Relaxed crystal structures

ZnPtF6 (R-3), relaxed in r2SCAN:
{"group": "R-3", "cell": {"a": 4.97, "c": 13.79}, "sites": [["Zn", "3a", 0, 0, 0], ["Pt", "3b", 0, 0, 0.5], ["F", "18f", 0.0084, 0.3555, 0.2489]]}

MgPdF6 (Fm-3m), relaxed in r2SCAN:
{"group": "Fm-3m", "cell": {"a": 7.754}, "sites": [["Pd", "4a", 0, 0, 0], ["Mg", "4b", 0.5, 0.5, 0.5], ["F", "24e", 0.2454, 0, 0]]}

MgPtF6 (Fm-3m), relaxed in r2SCAN:
{"group": "Fm-3m", "cell": {"a": 7.807}, "sites": [["Pt", "4a", 0, 0, 0], ["Mg", "4b", 0.5, 0.5, 0.5], ["F", "24e", 0.2474, 0, 0]]}

CdSnF6 (R-3), relaxed in r2SCAN:
{"group": "R-3", "cell": {"a": 5.287, "c": 14.849}, "sites": [["Cd", "3a", 0, 0, 0], ["Sn", "3b", 0, 0, 0.5], ["F", "18f", 0.0158, 0.3109, 0.5775]]}

MgNiF6 (R-3), relaxed in r2SCAN:
{"group": "R-3", "cell": {"a": 4.832, "c": 13.02}, "sites": [["Mg", "3a", 0, 0, 0], ["Ni", "3b", 0, 0, 0.5], ["F", "18f", 0.0248, 0.3775, 0.2456]]}

MgNiF6 (Fm-3m), relaxed in r2SCAN:
{"group": "Fm-3m", "cell": {"a": 7.478}, "sites": [["Ni", "4a", 0, 0, 0], ["Mg", "4b", 0.5, 0.5, 0.5], ["F", "24e", 0.236, 0, 0]]}
